Relaxed point defects in Ca2CuSi3Al2 (P3m1)

Each is one defect in a periodic cell, named by the atoms that it adds and removes. Nearby atoms may have rearranged, and its site needn't be the most stable one. Unless it was free, the lattice is the bulk crystal's, which may come from another functional.

One Ca vacancy (Al14Ca13Cu7Si21), relaxed in r2SCAN:
55
Lattice="-8.172 -7.0772 0 10.215 -3.5386 0 18.387 3.5386 11.4755" pbc="T T T"
Si -0.02 -9.433 0.021
Cu 2.036 -8.276 0.026
Si -6.117 -5.882 0.021
Si 2.051 -5.895 0.007
Si 6.123 -5.892 0.007
Cu 8.192 -4.714 0.026
Si 0.008 -2.378 0.021
Si 4.084 -2.367 0.007
Cu 2.03 -1.164 0.026
Ca 0.003 -7.068 2.092
Ca 4.085 -7.066 2.102
Ca 8.162 -7.079 2.092
Ca 2.053 -3.543 2.102
Ca 6.12 -3.545 2.102
Ca 10.215 -3.539 2.092
Ca 4.092 -0.008 2.092
Si 6.129 -8.259 4.03
Si -0.002 -4.717 4.03
Si 6.131 -1.178 4.03
Si 4.086 -4.718 4.057
Si 8.175 -4.716 4.052
Si 12.255 -4.716 4.052
Si 10.215 -1.183 4.052
Al 2.036 -5.901 4.829
Al 6.135 -5.902 4.829
Al 10.214 -5.903 4.847
Al 4.087 -2.351 4.829
Al 8.168 -2.356 4.847
Al 12.263 -2.357 4.847
Al 16.344 -2.359 4.821
Al 4.086 -4.718 6.639
Al 16.367 -4.727 6.627
Al 14.282 -1.195 6.627
Al 18.383 -1.155 6.627
Al 8.18 -4.712 6.66
Al 12.249 -4.714 6.66
Al 10.216 -1.19 6.66
Si 10.214 -5.876 7.434
Si 14.313 -5.894 7.406
Si 8.191 -2.369 7.434
Si 12.24 -2.37 7.434
Si 16.344 -2.359 7.398
Si 20.421 -2.351 7.406
Si 14.298 1.168 7.406
Ca 16.377 -7.085 9.367
Ca 18.401 -3.567 9.369
Ca 14.269 -3.537 9.369
Ca 12.235 -0.024 9.367
Ca 16.361 0.027 9.369
Ca 20.42 0.032 9.367
Cu 22.473 -1.18 11.448
Cu 16.34 -4.715 11.456
Si 16.344 -2.359 11.474
Cu 14.306 -1.177 11.456
Cu 18.386 -1.185 11.456

One Cu vacancy (Al14Ca14Cu6Si21), relaxed in r2SCAN:
55
Lattice="-8.172 -7.0772 0 10.215 -3.5386 0 18.387 3.5386 11.4755" pbc="T T T"
Si -0.109 -9.523 0.013
Si -5.999 -5.949 0.013
Si -2.08 -5.903 0.018
Si 6.143 -5.863 0.018
Si 2.022 -5.76 0.013
Si 0.023 -2.389 0.018
Si 4.086 -2.359 0.019
Ca 0.011 -7.091 2.05
Ca 4.068 -7.08 2.05
Ca 10.221 -3.522 2.05
Ca 8.172 -7.077 2.098
Ca 2.045 -3.519 2.124
Ca 6.111 -3.547 2.124
Ca 4.102 -0.011 2.124
Si 6.125 -8.253 4.047
Si -0.001 -4.723 4.047
Si 4.082 -4.728 4.05
Si 8.177 -4.716 4.047
Si 12.252 -4.709 4.05
Si 6.14 -1.179 4.05
Si 10.215 -1.18 4.011
Al 2.038 -5.904 4.818
Al 6.131 -5.897 4.827
Al 10.214 -5.9 4.827
Al 4.086 -2.359 4.815
Al 8.18 -2.36 4.818
Al 12.255 -2.352 4.818
Al 16.342 -2.357 4.827
Al 4.083 -4.725 6.634
Al 8.171 -4.717 6.636
Al 12.253 -4.712 6.634
Al 16.352 -4.717 6.634
Al 10.215 -1.18 6.622
Al 14.301 -1.181 6.636
Al 18.388 -1.179 6.636
Si 10.213 -5.894 7.414
Si 14.301 -5.898 7.393
Si 8.183 -2.356 7.413
Si 12.25 -2.351 7.413
Si 16.348 -2.359 7.414
Si 20.427 -2.37 7.413
Si 14.299 1.176 7.414
Ca 16.324 -7.082 9.355
Ca 14.316 -3.554 9.355
Ca 10.222 -3.536 9.417
Ca 18.386 -3.546 9.417
Ca 12.252 0.005 9.417
Ca 16.344 0 9.382
Ca 20.436 0.02 9.355
Cu 16.349 -4.724 11.468
Cu 14.308 -1.152 11.466
Cu 18.359 -1.187 11.466
Cu 22.466 -1.18 11.468
Cu 26.579 -1.2 11.466
Cu 20.433 2.366 11.468

One Al vacancy (Al13Ca14Cu7Si21), relaxed in r2SCAN:
55
Lattice="-8.172 -7.0772 0 10.215 -3.5386 0 18.387 3.5386 11.4755" pbc="T T T"
Si 0.003 -9.432 0.044
Cu -2.041 -8.248 0.016
Si -6.129 -5.89 0.048
Si -2.043 -5.888 0.037
Si 6.136 -5.888 0.035
Cu -4.082 -4.71 0.015
Cu 8.174 -4.71 0.007
Si -0.001 -2.35 0.043
Si 4.094 -2.346 0.045
Cu 2.047 -1.165 0.023
Ca 0.001 -7.072 2.06
Ca 4.093 -7.063 2.062
Ca 8.18 -7.073 2.063
Ca 2.043 -3.537 2.051
Ca 6.13 -3.541 2.066
Ca 10.211 -3.544 2.075
Ca 4.092 0.006 2.082
Si 6.157 -8.237 4.044
Si 12.245 -4.708 4.04
Si 6.124 -1.195 4.039
Si 0.07 -4.759 4.092
Si 4.012 -4.746 4.093
Si 8.176 -4.732 4.069
Si 10.22 -1.138 4.121
Al 6.114 -5.884 4.837
Al 10.23 -5.902 4.839
Al 8.159 -2.368 4.799
Al 12.296 -2.353 4.791
Al 16.351 -2.37 4.822
Al 4.07 -2.344 4.828
Al 2.043 -5.926 5.17
Al 8.188 -4.716 6.633
Al 12.246 -4.689 6.61
Al 16.373 -4.715 6.608
Al 4.133 -4.639 6.596
Si 10.227 -1.228 6.573
Al 14.299 -1.143 6.613
Al 18.316 -1.13 6.593
Si 10.244 -5.9 7.436
Si 14.293 -5.857 7.429
Si 16.347 -2.37 7.422
Si 8.257 -2.308 7.387
Si 12.202 -2.295 7.383
Si 14.273 1.207 7.433
Ca 16.353 -7.056 9.443
Ca 16.349 0.006 9.435
Ca 18.336 -3.563 9.459
Ca 10.22 -3.543 9.457
Ca 14.29 -3.514 9.453
Ca 12.312 -0.022 9.461
Ca 20.444 0.093 9.474
Si 20.434 -2.352 11.377
Cu 20.432 -4.709 11.467
Cu 18.39 -1.172 11.453
Cu 22.478 -1.17 11.453

One Si vacancy (Al14Ca14Cu7Si20), relaxed in r2SCAN:
55
Lattice="-8.172 -7.0772 0 10.215 -3.5386 0 18.387 3.5386 11.4755" pbc="T T T"
Si -0.005 -9.437 0.033
Cu -2.038 -8.259 0.008
Si -2.037 -5.896 0.028
Si 2.038 -5.893 0.028
Si 6.131 -5.893 0.033
Cu 4.085 -4.713 0.008
Cu 8.168 -4.721 0.008
Si -0.001 -2.366 0.028
Si 4.089 -2.363 0.033
Ca 0.001 -7.069 2.074
Ca 4.082 -7.074 2.06
Ca 8.178 -7.082 2.074
Ca 2.036 -3.542 2.074
Ca 6.129 -3.539 2.096
Ca 10.214 -3.543 2.06
Ca 4.091 0.002 2.06
Si 4.069 -4.702 4.038
Si 8.167 -4.741 4.038
Si 6.151 -1.173 4.038
Si 6.089 -8.276 4.057
Si 0 -4.718 4.066
Si 12.262 -4.674 4.057
Si 10.251 -1.205 4.057
Al 2.047 -5.898 4.822
Al 6.106 -5.886 4.811
Al 10.213 -5.894 4.822
Al 8.173 -2.385 4.811
Al 16.342 -2.363 4.822
Al 4.108 -2.345 4.811
Al 12.258 -2.359 5.024
Al 8.166 -4.751 6.614
Al 12.268 -4.755 6.56
Al 4.061 -4.697 6.614
Al 16.375 -4.707 6.614
Al 10.178 -1.17 6.56
Al 14.328 -1.152 6.56
Al 18.387 -1.18 6.634
Si 10.236 -5.868 7.414
Si 14.312 -5.852 7.407
Si 8.206 -2.391 7.407
Si 16.308 -2.356 7.414
Si 20.445 -2.392 7.414
Si 14.256 1.166 7.407
Ca 16.344 -7.077 9.413
Ca 18.388 -3.547 9.407
Ca 16.337 0.003 9.407
Ca 20.436 0.005 9.407
Ca 10.148 -3.579 9.45
Ca 14.37 -3.576 9.45
Ca 12.256 0.079 9.45
Cu 20.431 -4.718 11.447
Si 12.258 -2.359 11.37
Cu 14.301 -1.18 11.447
Cu 20.43 2.36 11.447
Cu 18.387 -1.18 11.465
